Relaxed structures from a DFT study of Pb on Sn's site in free-standing monolayer 1T-SnS2

They can include metastable forms and reference structures, such as a clean host or a free molecule. Learned potentials proposed many of the starting structures, and made any amorphous part.

A slab (PbS72Sn35, charge -1, net moment 1 μB), relaxed in HSE06:
108
Lattice="21.9573 0 0 -10.9787 19.0156 0 0 0 19" pbc="T T F"
S 1.991 1.149 7.995
S 19.965 1.15 7.996
S 0 4.246 8.03
S -1.834 7.406 8.031
S 1.834 7.406 8.031
S -3.663 10.562 8.032
S 0 10.567 8.024
S 3.663 10.562 8.032
S -5.481 13.724 8.031
S -1.827 13.732 8.024
S 1.827 13.731 8.024
S 5.481 13.723 8.031
S 10.979 16.716 7.994
S -7.301 16.893 8.03
S -3.647 16.9 8.031
S 0 16.906 8.032
S 3.647 16.9 8.031
S 7.301 16.892 8.03
S 5.523 1.062 8.06
S 9.16 1.063 8.053
S 12.797 1.063 8.053
S 16.434 1.062 8.06
S 7.326 4.229 8.069
S 10.978 4.228 8.069
S 14.632 4.229 8.068
S 3.681 4.252 8.061
S 18.276 4.251 8.061
S 5.501 7.4 8.054
S 9.151 7.393 8.069
S 12.806 7.393 8.069
S 16.456 7.401 8.053
S 7.319 10.551 8.054
S 10.978 10.556 8.068
S 14.638 10.551 8.053
S 9.137 13.701 8.06
S 12.821 13.701 8.059
Sn 3.668 0 9.5
Sn 7.328 0 9.498
Sn 10.979 0 9.497
Sn 14.629 0 9.497
Sn 18.29 0 9.501
Sn -1.833 3.175 9.501
Sn 1.833 3.175 9.498
Sn 5.487 3.168 9.52
Sn 9.148 3.169 9.518
Sn 12.809 3.169 9.517
Sn 16.47 3.168 9.519
Sn -3.664 6.346 9.498
Sn 0 6.335 9.478
Sn 3.664 6.346 9.499
Sn 7.319 6.338 9.518
Sn 10.979 6.338 9.521
Sn 14.638 6.338 9.518
Sn -5.489 9.507 9.497
Sn -1.829 9.507 9.476
Sn 1.829 9.507 9.476
Sn 5.489 9.507 9.497
Sn 9.149 9.508 9.518
Sn 12.808 9.508 9.517
Sn -7.314 12.669 9.497
Sn -3.66 12.677 9.476
Sn 0 12.676 9.471
Sn 3.66 12.677 9.476
Sn 7.314 12.669 9.498
Sn 10.978 12.679 9.518
Sn -9.144 15.838 9.498
Sn -5.491 15.848 9.477
Sn -1.83 15.846 9.475
Sn 1.83 15.846 9.476
Sn 5.491 15.847 9.477
Sn 9.144 15.839 9.499
Pb -10.978 19.013 9.502
S -1.842 5.316 10.938
S 1.842 5.315 10.938
S -3.659 8.465 10.941
S 0 8.459 10.927
S 3.659 8.465 10.942
S -5.477 11.614 10.941
S -1.827 11.622 10.924
S 1.827 11.622 10.924
S 5.477 11.614 10.941
S -7.296 14.762 10.937
S -3.652 14.785 10.926
S 0 14.786 10.924
S 3.652 14.785 10.926
S 7.296 14.762 10.937
S -5.453 17.952 10.938
S -1.818 17.951 10.941
S 1.818 17.951 10.941
S 5.453 17.953 10.937
S 3.678 2.123 10.968
S 7.333 2.115 10.964
S 10.979 2.109 10.961
S 14.625 2.115 10.964
S 18.279 2.123 10.969
S 0.001 2.303 11.006
S 5.499 5.292 10.965
S 9.152 5.283 10.97
S 12.805 5.283 10.969
S 16.459 5.292 10.964
S 10.979 8.448 10.969
S 7.316 8.453 10.962
S 14.641 8.453 10.961
S 9.145 11.607 10.964
S 12.813 11.608 10.963
S 10.979 14.768 10.966
S -8.985 17.863 11.005
S 8.984 17.863 11.006

A slab (PbS72Sn35, charge -2), relaxed in r2SCAN+rVV10:
108
Lattice="21.931 0 0 -10.9655 18.9928 0 0 0 19" pbc="T T F"
S 19.865 1.196 7.947
S 9.151 1.064 8.045
S 12.771 1.063 8.03
S 16.404 1.06 8.04
S 2.073 1.196 7.96
S 0.003 4.249 8.013
S 14.612 4.226 8.048
S 18.252 4.259 8.047
S -1.825 7.407 8.012
S 1.829 7.404 8.018
S 5.498 7.394 8.049
S 16.433 7.399 8.036
S 3.658 10.546 8.011
S 7.308 10.529 8.039
S 14.623 10.533 8.041
S -3.657 10.551 8.014
S 0 10.555 8.004
S -5.466 13.709 8.017
S -1.826 13.715 8.005
S 1.821 13.713 7.995
S 5.466 13.705 8.001
S 9.121 13.675 8.048
S 10.968 16.604 7.951
S -7.285 16.87 8.017
S -3.641 16.874 8.019
S -0.005 16.885 8.009
S 3.636 16.871 7.997
S 7.288 16.868 7.998
S 5.527 1.06 8.066
S 7.315 4.225 8.07
S 10.961 4.222 8.057
S 3.683 4.257 8.066
S 9.135 7.384 8.062
S 12.79 7.386 8.055
S 10.965 10.542 8.058
S 12.813 13.676 8.055
Pb -0.001 0 9.491
Sn 3.648 0 9.514
Sn 7.317 0 9.511
Sn 10.965 0 9.493
Sn 14.612 0 9.485
Sn 18.282 0 9.492
Sn -1.825 3.16 9.5
Sn 1.824 3.16 9.512
Sn 5.473 3.16 9.541
Sn 9.134 3.164 9.529
Sn 12.796 3.164 9.514
Sn 16.458 3.159 9.515
Sn -3.659 6.338 9.496
Sn 0 6.32 9.481
Sn 3.659 6.338 9.512
Sn 7.308 6.329 9.533
Sn 10.965 6.331 9.524
Sn 14.623 6.328 9.515
Sn -5.483 9.496 9.496
Sn -1.827 9.494 9.472
Sn 1.827 9.493 9.473
Sn 5.482 9.497 9.5
Sn 9.138 9.5 9.524
Sn 12.792 9.499 9.521
Sn -7.307 12.655 9.503
Sn -3.658 12.664 9.474
Sn 0 12.662 9.463
Sn 3.657 12.664 9.462
Sn 7.306 12.655 9.493
Sn 10.965 12.673 9.525
Sn -9.142 15.832 9.506
Sn -5.493 15.833 9.484
Sn -1.831 15.828 9.474
Sn 1.83 15.828 9.46
Sn 5.492 15.833 9.462
Sn 9.141 15.833 9.496
S -1.849 5.317 10.95
S -0.001 8.454 10.941
S -1.824 11.608 10.935
S 1.827 11.611 10.93
S 7.28 14.736 10.94
S -3.644 14.765 10.943
S 0.003 14.77 10.93
S 3.646 14.768 10.926
S 1.811 17.927 10.945
S 5.435 17.932 10.936
S 3.679 2.125 11.007
S 7.332 2.121 10.998
S 10.97 2.106 10.978
S 14.602 2.119 10.975
S 18.247 2.123 10.987
S 1.844 5.318 10.959
S 5.502 5.289 11
S 9.146 5.279 10.994
S 12.791 5.276 10.982
S 16.428 5.285 10.979
S 7.308 8.446 10.986
S 10.966 8.435 10.988
S 14.623 8.44 10.977
S -3.657 8.461 10.954
S 3.656 8.466 10.961
S -5.465 11.593 10.958
S 5.464 11.599 10.95
S 9.135 11.586 10.985
S 12.792 11.583 10.988
S -7.285 14.734 10.955
S 10.962 14.743 10.994
S 8.899 17.803 11.041
S -5.437 17.931 10.961
S -1.805 17.928 10.959
S -0.004 2.379 11.051
S -8.909 17.801 11.053

A slab (PbS72Sn35, charge -2), relaxed in HSE06:
108
Lattice="21.9573 0 0 -10.9787 19.0156 0 0 0 19" pbc="T T F"
S 2.091 1.207 7.955
S 19.857 1.208 7.967
S -0.004 4.259 8.016
S -1.837 7.416 8.027
S 1.833 7.418 8.024
S -3.665 10.561 8.031
S 0 10.571 8.02
S 3.665 10.565 8.039
S -5.474 13.717 8.026
S -1.823 13.73 8.02
S 1.827 13.732 8.03
S 5.472 13.721 8.045
S 10.974 16.595 7.966
S -7.291 16.883 8.015
S -3.637 16.894 8.024
S 0.003 16.907 8.04
S 3.639 16.895 8.046
S 7.286 16.884 8.035
S 5.545 1.062 8.064
S 9.172 1.067 8.066
S 12.791 1.066 8.079
S 16.41 1.061 8.088
S 7.333 4.234 8.084
S 10.981 4.23 8.099
S 14.626 4.231 8.1
S 3.692 4.271 8.064
S 18.26 4.269 8.079
S 5.51 7.409 8.065
S 9.154 7.395 8.099
S 12.804 7.392 8.102
S 16.446 7.405 8.071
S 7.319 10.545 8.077
S 14.636 10.54 8.07
S 10.977 10.551 8.098
S 9.124 13.681 8.086
S 12.827 13.679 8.077
Pb -0.001 -0.001 9.489
Sn 3.654 0 9.493
Sn 7.329 0 9.499
Sn 10.978 0 9.513
Sn 14.627 -0.001 9.523
Sn 18.302 0 9.514
Sn -1.828 3.164 9.504
Sn 1.827 3.165 9.493
Sn 5.479 3.163 9.525
Sn 9.145 3.168 9.54
Sn 16.477 3.163 9.546
Sn -3.665 6.347 9.508
Sn -0.001 6.327 9.47
Sn 3.664 6.347 9.499
Sn 7.316 6.336 9.539
Sn 14.639 6.336 9.549
Sn -5.49 9.507 9.509
Sn -1.83 9.505 9.471
Sn 1.828 9.505 9.473
Sn 5.488 9.507 9.512
Sn 9.149 9.51 9.55
Sn 12.807 9.51 9.548
Sn -7.315 12.668 9.506
Sn -3.662 12.679 9.47
Sn -0.001 12.677 9.47
Sn 3.66 12.679 9.486
Sn 7.313 12.668 9.521
Sn 10.978 12.688 9.544
Sn -9.152 15.849 9.502
Sn -1.833 15.847 9.473
Sn 1.832 15.846 9.486
Sn 9.15 15.85 9.513
Sn -5.5 15.852 9.469
Sn 5.498 15.852 9.494
Sn 12.81 3.168 9.551
Sn 10.978 6.338 9.554
S -1.849 5.332 10.935
S 1.851 5.33 10.927
S -3.659 8.474 10.947
S -0.001 8.462 10.921
S 3.657 8.469 10.945
S -5.47 11.611 10.946
S -1.829 11.621 10.919
S 1.823 11.619 10.926
S -7.286 14.748 10.933
S -3.652 14.784 10.92
S -0.005 14.784 10.926
S 3.646 14.782 10.939
S -1.817 17.948 10.946
S -5.438 17.953 10.927
S 3.688 2.129 10.975
S 7.335 2.119 10.976
S 10.974 2.108 10.986
S 14.617 2.121 10.996
S 18.272 2.131 10.994
S 0.003 2.41 11.033
S 5.503 5.293 10.976
S 9.15 5.283 10.995
S 12.802 5.285 11.002
S 16.453 5.297 10.991
S 10.978 8.445 11.002
S 7.313 8.45 10.985
S 14.643 8.455 10.987
S 5.469 11.606 10.958
S 9.146 11.599 10.994
S 12.814 11.601 10.989
S 7.288 14.747 10.951
S 10.981 14.758 10.992
S -8.892 17.813 11.031
S 8.896 17.812 11.045
S 1.807 17.948 10.959
S 5.437 17.954 10.952

A slab (PbS72Sn35, charge +2), relaxed in HSE06:
108
Lattice="21.9573 0 0 -10.9787 19.0156 0 0 0 19" pbc="T T F"
S 19.937 1.198 7.648
S 18.138 4.37 7.833
S 11.05 16.789 7.765
S 7.268 16.873 7.824
S 16.394 1.089 7.902
S 12.849 13.602 7.898
S 9.153 13.688 7.917
S 2.067 1.124 8.027
S 12.772 1.06 8.022
S 10.969 4.233 8.043
S 14.581 4.257 7.986
S 9.148 7.398 8.042
S 12.8 7.406 8.035
S 7.306 10.546 8.022
S 10.978 10.535 8.002
S 5.455 13.696 7.982
S 3.611 16.892 7.981
S 9.136 1.048 8.096
S 3.674 4.236 8.14
S 7.348 4.241 8.067
S -1.803 7.371 8.116
S 5.475 7.392 8.088
S 16.449 7.443 8.054
S -0.008 10.54 8.132
S 3.627 10.527 8.086
S -3.656 10.567 8.13
S 14.656 10.559 8.068
S -1.847 13.731 8.137
S 1.796 13.71 8.075
S -5.489 13.763 8.139
S -0.039 16.891 8.089
S 5.495 1.044 8.174
S 0.079 4.045 8.224
S 1.809 7.333 8.161
S -3.697 16.908 8.17
S -7.356 17.014 8.226
Pb 21.842 0.073 8.873
Sn 19.875 3.314 9.131
Sn 12.821 15.635 9.232
Sn 7.242 18.987 9.243
Sn 9.104 15.822 9.266
Sn 16.389 3.184 9.377
Sn 10.959 12.638 9.407
Sn 7.296 12.667 9.426
Sn 5.456 15.826 9.378
Sn 3.623 19.004 9.423
Sn 9.188 3.178 9.527
Sn 12.794 3.174 9.479
Sn 10.978 6.348 9.5
Sn 7.344 6.373 9.521
Sn 14.614 6.354 9.484
Sn 18.254 6.407 9.497
Sn 5.487 9.511 9.518
Sn 9.145 9.512 9.48
Sn 12.802 9.503 9.494
Sn -7.293 12.635 9.528
Sn 3.641 12.664 9.502
Sn 1.813 15.834 9.503
Sn 0 19.012 9.523
Sn 7.356 0.012 9.609
Sn 5.601 3.225 9.552
Sn -0.002 6.322 9.629
Sn 3.69 6.351 9.594
Sn -1.827 9.509 9.583
Sn 1.822 9.497 9.585
Sn 16.459 9.517 9.554
Sn -3.652 12.675 9.592
Sn -0.004 12.67 9.576
Sn -5.48 15.845 9.643
Sn -1.831 15.841 9.589
Sn 3.742 0.094 9.742
Sn 2.019 3.139 9.685
S 9.181 17.991 10.588
S 18.405 2.093 10.71
S 7.344 14.832 10.807
S 10.999 14.894 10.76
S 5.53 17.972 10.803
S 14.682 2.101 10.886
S -1.896 5.168 10.885
S 16.47 5.24 10.89
S 12.819 5.281 10.939
S 10.976 8.474 10.942
S 5.502 11.644 10.936
S 9.152 11.676 10.894
S 12.773 11.653 10.917
S -7.429 14.812 10.943
S 3.688 14.806 10.913
S 1.859 17.961 10.939
S 7.396 2.144 11.02
S 11.023 2.117 10.967
S 5.551 5.334 11.009
S 9.172 5.303 10.966
S -3.675 8.437 11.01
S 14.621 8.447 10.967
S 3.666 8.454 11.02
S 7.34 8.493 10.963
S -5.508 11.621 11.023
S -1.829 11.611 11.04
S 1.841 11.622 11.008
S 0.018 14.792 11.01
S -1.803 17.962 11.03
S 0.609 1.35 11.128
S 3.891 2.251 11.117
S 1.816 5.228 11.078
S -0.013 8.428 11.052
S -3.662 14.779 11.064
S -5.473 17.955 11.114
S -9.193 18.68 11.352

A slab (PbS72Sn35, charge +1, net moment 1 μB), relaxed in HSE06:
108
Lattice="21.9573 0 0 -10.9787 19.0156 0 0 0 19" pbc="T T F"
S 12.809 1.05 8.047
S 1.884 1.07 7.996
S 5.506 1.052 8.025
S 9.157 1.051 8.038
S 20.062 1.07 8.012
S -0.005 4.225 7.998
S 3.68 4.24 7.997
S 7.328 4.231 8.023
S 10.982 4.229 8.033
S 14.635 4.227 8.036
S 18.277 4.235 8.013
S -1.839 7.401 8.024
S 1.836 7.404 8.02
S 5.501 7.41 8.028
S 9.153 7.408 8.043
S 12.808 7.406 8.046
S 16.458 7.406 8.034
S 0 10.57 8.049
S 16.458 1.049 8.051
S -3.665 10.569 8.054
S 3.664 10.572 8.056
S 7.324 10.577 8.065
S 10.979 10.579 8.075
S 14.633 10.572 8.062
S -5.495 13.73 8.072
S -1.829 13.732 8.065
S 1.83 13.733 8.07
S 5.494 13.733 8.084
S 9.151 13.732 8.095
S 12.803 13.727 8.085
S 10.973 16.796 8.052
S -7.326 16.884 8.066
S -3.657 16.895 8.056
S 0.002 16.895 8.062
S 3.66 16.896 8.072
S 7.323 16.888 8.09
Sn 1.855 3.192 9.427
Sn 20.105 3.193 9.446
Sn 0.001 6.345 9.449
Pb 0.001 0 9.497
Sn 3.694 0.002 9.48
Sn 7.334 0.001 9.491
Sn 10.979 0 9.502
Sn 5.504 3.173 9.468
Sn 9.153 3.17 9.479
Sn 12.804 3.169 9.487
Sn 16.455 3.171 9.49
Sn 3.673 6.347 9.462
Sn 7.324 6.339 9.482
Sn 10.979 6.338 9.487
Sn 14.633 6.339 9.492
Sn 18.286 6.348 9.473
Sn -5.489 9.508 9.503
Sn -1.83 9.51 9.491
Sn 1.831 9.51 9.491
Sn 5.489 9.508 9.503
Sn 9.148 9.505 9.515
Sn 12.809 9.505 9.516
Sn -7.308 12.668 9.532
Sn -3.655 12.676 9.514
Sn 0 12.677 9.519
Sn 3.654 12.676 9.522
Sn 7.306 12.668 9.542
Sn -5.476 15.844 9.513
Sn -1.825 15.846 9.518
Sn 1.825 15.845 9.525
Sn 5.475 15.842 9.534
Sn 3.644 19.014 9.511
Sn 7.285 19.012 9.519
Sn 10.978 12.67 9.555
Sn -9.127 15.823 9.553
Sn 9.124 15.823 9.572
S 3.655 2.127 10.91
S 7.318 2.119 10.931
S 10.976 2.12 10.942
S 14.636 2.12 10.947
S 18.306 2.13 10.934
S 0.006 2.217 10.947
S -1.824 5.287 10.918
S 1.827 5.282 10.908
S 5.485 5.281 10.92
S 9.148 5.281 10.935
S 12.808 5.282 10.941
S 16.474 5.285 10.933
S -3.654 8.442 10.944
S 0 8.436 10.931
S 3.655 8.438 10.94
S 7.314 8.443 10.95
S 10.979 8.445 10.958
S 14.644 8.446 10.953
S -5.479 11.61 10.972
S -1.829 11.609 10.96
S 1.826 11.608 10.963
S 5.478 11.605 10.977
S 9.143 11.612 10.985
S 12.817 11.615 10.982
S -7.299 14.782 10.989
S -3.657 14.789 10.968
S -0.003 14.787 10.972
S 3.651 14.785 10.98
S 7.299 14.777 11.004
S 10.983 14.792 11.002
S -9.085 17.947 10.986
S 9.097 17.947 11.002
S -5.48 17.967 10.951
S -1.83 17.966 10.956
S 1.822 17.964 10.966
S 5.474 17.964 10.976

A slab (PbS72Sn35, charge +1, net moment 1 μB), relaxed in HSE06:
108
Lattice="21.9573 0 0 -10.9787 19.0156 0 0 0 19" pbc="T T F"
S 19.871 1.216 7.703
S 10.985 16.601 7.703
S 18.139 4.379 7.928
S 12.858 13.521 7.933
S 7.236 16.857 7.868
S 16.374 1.084 7.987
S 2.211 1.278 8.048
S 9.123 13.641 7.992
S 12.768 1.062 8.119
S 14.588 4.252 8.093
S 12.803 7.396 8.143
S 16.451 7.434 8.149
S 7.302 10.531 8.125
S 10.973 10.512 8.098
S 5.438 13.685 8.058
S 3.59 16.886 8.055
S 5.554 1.068 8.249
S 9.152 1.056 8.195
S 10.977 4.234 8.156
S 3.701 4.283 8.248
S 7.364 4.256 8.18
S -1.809 7.384 8.189
S 1.82 7.355 8.241
S 5.488 7.404 8.199
S 9.152 7.395 8.159
S -0.012 10.547 8.208
S 3.628 10.529 8.176
S 14.66 10.534 8.152
S -3.662 10.566 8.207
S -1.854 13.735 8.209
S 1.785 13.71 8.154
S -5.492 13.761 8.193
S -3.704 16.918 8.242
S -0.05 16.896 8.173
S 0.085 4.096 8.267
S -7.394 17.044 8.271
Pb 10.964 19.008 8.908
Sn 19.9 3.26 9.171
Sn 12.771 15.605 9.174
Sn 9.104 15.83 9.294
Sn 7.279 18.989 9.293
Sn 5.46 15.832 9.44
Sn 16.411 3.168 9.477
Sn 10.946 12.631 9.482
Sn 7.292 12.666 9.51
Sn 3.634 19.002 9.504
Sn 10.98 -0.001 9.616
Sn 9.195 3.179 9.64
Sn 12.807 3.168 9.585
Sn 10.986 6.346 9.615
Sn 14.626 6.344 9.589
Sn 7.348 6.379 9.642
Sn 18.268 6.381 9.582
Sn 5.487 9.515 9.621
Sn 9.145 9.512 9.591
Sn 12.805 9.498 9.592
Sn 16.462 9.506 9.639
Sn 14.658 12.633 9.586
Sn 3.638 12.668 9.581
Sn 1.808 15.836 9.579
Sn 7.35 0.024 9.697
Sn 5.606 3.24 9.654
Sn -0.002 6.314 9.683
Sn 3.693 6.359 9.698
Sn -1.83 9.506 9.656
Sn 1.817 9.497 9.663
Sn -3.664 12.682 9.658
Sn -0.013 12.673 9.65
Sn -1.848 15.845 9.663
Sn -5.516 15.862 9.687
Sn 3.722 0.163 9.773
Sn 2 3.149 9.768
S 9.131 17.953 10.658
S 18.392 2.099 10.787
S 11.01 14.884 10.791
S -1.878 5.145 10.945
S -7.464 14.819 10.95
S 7.345 14.826 10.862
S 5.53 17.969 10.86
S 14.683 2.096 10.983
S 16.474 5.238 10.988
S 12.828 5.278 11.047
S 5.496 11.649 11.026
S 9.154 11.672 10.99
S 12.772 11.651 10.993
S 3.684 14.808 10.985
S 1.855 17.956 11.021
S 7.412 2.15 11.123
S 11.032 2.114 11.073
S 5.565 5.348 11.124
S 9.184 5.304 11.081
S -3.668 8.43 11.089
S -0.019 8.429 11.12
S 14.626 8.446 11.064
S 3.662 8.468 11.116
S 7.343 8.5 11.078
S 10.984 8.472 11.051
S -5.513 11.625 11.091
S -1.841 11.617 11.109
S 1.832 11.626 11.084
S -3.691 14.79 11.122
S 0.004 14.794 11.083
S -1.816 17.959 11.113
S 3.919 2.268 11.202
S 1.819 5.258 11.156
S -5.52 17.967 11.157
S 0.624 1.569 11.288
S -9.312 18.783 11.297

A slab (PbS72Sn35), relaxed in HSE06:
108
Lattice="21.9573 0 0 -10.9787 19.0156 0 0 0 19" pbc="T T F"
S 1.897 1.094 8.027
S 20.063 1.095 8.024
S 0.001 4.229 8.045
S -1.834 7.395 8.04
S 1.835 7.394 8.04
S -3.664 10.561 8.038
S 0 10.562 8.028
S 3.664 10.56 8.035
S -5.491 13.729 8.04
S -1.831 13.733 8.028
S 1.83 13.733 8.025
S 5.492 13.729 8.034
S 10.98 16.827 8.024
S -7.315 16.901 8.045
S -3.658 16.906 8.039
S -0.001 16.908 8.034
S 3.657 16.906 8.034
S 7.317 16.901 8.04
S 5.505 1.062 8.056
S 9.153 1.063 8.054
S 12.804 1.064 8.052
S 16.453 1.063 8.051
S 3.673 4.235 8.056
S 7.324 4.228 8.066
S 10.978 4.229 8.068
S 14.633 4.229 8.064
S 18.286 4.236 8.053
S 5.498 7.394 8.055
S 9.152 7.392 8.069
S 12.806 7.393 8.069
S 16.46 7.395 8.055
S 7.323 10.556 8.052
S 10.979 10.558 8.064
S 14.635 10.556 8.055
S 9.147 13.717 8.051
S 12.812 13.717 8.054
Pb 0 -0.001 9.499
Sn 3.681 0 9.502
Sn 7.329 0 9.501
Sn 10.979 0 9.498
Sn 14.629 0 9.496
Sn 18.277 0 9.497
Sn -1.84 3.187 9.5
Sn 1.841 3.187 9.502
Sn 5.495 3.172 9.515
Sn 9.151 3.17 9.517
Sn 12.807 3.17 9.515
Sn 16.463 3.172 9.511
Sn -3.664 6.346 9.5
Sn 0 6.344 9.489
Sn 3.665 6.346 9.501
Sn 7.321 6.339 9.517
Sn 10.979 6.338 9.523
Sn 14.637 6.339 9.517
Sn -5.489 9.507 9.5
Sn -1.83 9.509 9.483
Sn 1.83 9.51 9.482
Sn 5.49 9.507 9.498
Sn 9.149 9.505 9.516
Sn 12.809 9.505 9.517
Sn -7.314 12.668 9.5
Sn -3.657 12.676 9.483
Sn 0 12.677 9.474
Sn 3.658 12.676 9.478
Sn 7.315 12.668 9.496
Sn 10.979 12.671 9.511
Sn -9.138 15.827 9.5
Sn -5.484 15.843 9.488
Sn -1.828 15.845 9.481
Sn 1.828 15.845 9.478
Sn 5.485 15.843 9.482
Sn 9.139 15.828 9.497
S -1.832 5.298 10.947
S 1.833 5.298 10.948
S -3.655 8.458 10.946
S 0.001 8.457 10.935
S 3.656 8.459 10.944
S -5.481 11.62 10.945
S -1.826 11.622 10.93
S 1.828 11.623 10.928
S 5.481 11.621 10.941
S -7.306 14.779 10.947
S -3.654 14.787 10.934
S 0.001 14.786 10.927
S 3.655 14.787 10.929
S 7.306 14.779 10.942
S -5.473 17.953 10.948
S -1.824 17.951 10.944
S 1.826 17.951 10.941
S 5.474 17.952 10.942
S 3.663 2.114 10.959
S 7.323 2.109 10.962
S 10.98 2.107 10.961
S 14.636 2.108 10.958
S 18.294 2.114 10.955
S 0 2.188 10.976
S 5.488 5.286 10.962
S 9.149 5.281 10.971
S 12.81 5.281 10.97
S 16.47 5.285 10.96
S 7.315 8.454 10.961
S 10.979 8.452 10.97
S 14.643 8.454 10.962
S 9.144 11.62 10.958
S 12.813 11.62 10.96
S 10.978 14.786 10.955
S -9.084 17.92 10.976
S 9.083 17.92 10.973

A slab (PbS72Sn35), relaxed in HSE06:
108
Lattice="21.9573 0 0 -10.9787 19.0156 0 0 0 19" pbc="T T F"
S 19.719 1.263 7.715
S 10.953 16.446 7.714
S 7.196 16.831 7.946
S 2.392 1.381 8.032
S 18.104 4.41 8.044
S 12.871 13.473 8.042
S 16.328 1.077 8.117
S 9.097 13.601 8.115
S 5.418 13.668 8.191
S 3.568 16.874 8.191
S 5.65 1.077 8.333
S 9.189 1.061 8.347
S 12.762 1.063 8.281
S 0.067 4.111 8.315
S 10.989 4.236 8.328
S 7.401 4.273 8.325
S 14.578 4.253 8.252
S 3.758 4.354 8.334
S -1.817 7.396 8.305
S 5.514 7.427 8.348
S 9.163 7.398 8.327
S 12.805 7.393 8.308
S 16.442 7.438 8.298
S -0.014 10.55 8.344
S 3.629 10.525 8.322
S 7.301 10.52 8.28
S 10.972 10.498 8.25
S 14.664 10.52 8.296
S -3.663 10.562 8.344
S -5.481 13.743 8.303
S -1.849 13.728 8.343
S 1.777 13.702 8.297
S -0.049 16.895 8.322
S -7.384 17.018 8.312
S 1.826 7.373 8.355
S -3.68 16.91 8.353
Pb 0.014 0.008 8.851
Sn 19.886 3.23 9.209
Sn 12.741 15.606 9.207
Sn 9.107 15.842 9.362
Sn 7.295 18.98 9.363
Sn 16.416 3.155 9.612
Sn 10.941 12.639 9.61
Sn 7.29 12.667 9.647
Sn 5.465 15.832 9.557
Sn 3.636 18.995 9.648
Sn 14.634 6.341 9.75
Sn 18.274 6.368 9.709
Sn 12.809 9.502 9.749
Sn 14.652 12.641 9.708
Sn 3.636 12.665 9.723
Sn 1.808 15.831 9.723
Sn 7.358 0.026 9.822
Sn 3.72 0.188 9.764
Sn 2.024 3.126 9.766
Sn 5.617 3.243 9.754
Sn 9.204 3.177 9.804
Sn 12.816 3.164 9.757
Sn 0.001 6.292 9.768
Sn 10.993 6.347 9.787
Sn 3.701 6.358 9.823
Sn 7.354 6.382 9.804
Sn -1.829 9.497 9.786
Sn 1.814 9.488 9.795
Sn 5.491 9.515 9.776
Sn 9.148 9.516 9.756
Sn 16.463 9.505 9.785
Sn -3.668 12.683 9.785
Sn -0.016 12.667 9.791
Sn -1.855 15.842 9.794
Sn -5.529 15.87 9.766
Sn 0.007 19.013 9.776
S 9.091 17.925 10.723
S 18.4 2.098 10.879
S 11.018 14.885 10.877
S -1.866 5.121 11.026
S -7.477 14.839 11.024
S 7.347 14.823 10.967
S 5.532 17.966 10.967
S 14.69 2.096 11.139
S 16.482 5.234 11.131
S 9.161 11.673 11.137
S 12.774 11.657 11.129
S 3.685 14.804 11.12
S 11.038 2.111 11.242
S 1.816 5.218 11.218
S 9.191 5.306 11.248
S 12.836 5.28 11.216
S -3.663 8.422 11.223
S -0.019 8.407 11.237
S 14.632 8.448 11.22
S 7.348 8.503 11.242
S 10.991 8.476 11.215
S -5.516 11.633 11.222
S -1.847 11.611 11.242
S 1.827 11.617 11.224
S 5.492 11.645 11.173
S -3.708 14.795 11.235
S -0.005 14.789 11.223
S 1.852 17.949 11.173
S -5.552 17.978 11.216
S 0.634 1.563 11.286
S 7.413 2.154 11.26
S 3.924 2.264 11.259
S 5.573 5.342 11.26
S 3.657 8.457 11.254
S -1.826 17.953 11.253
S -9.308 18.781 11.285
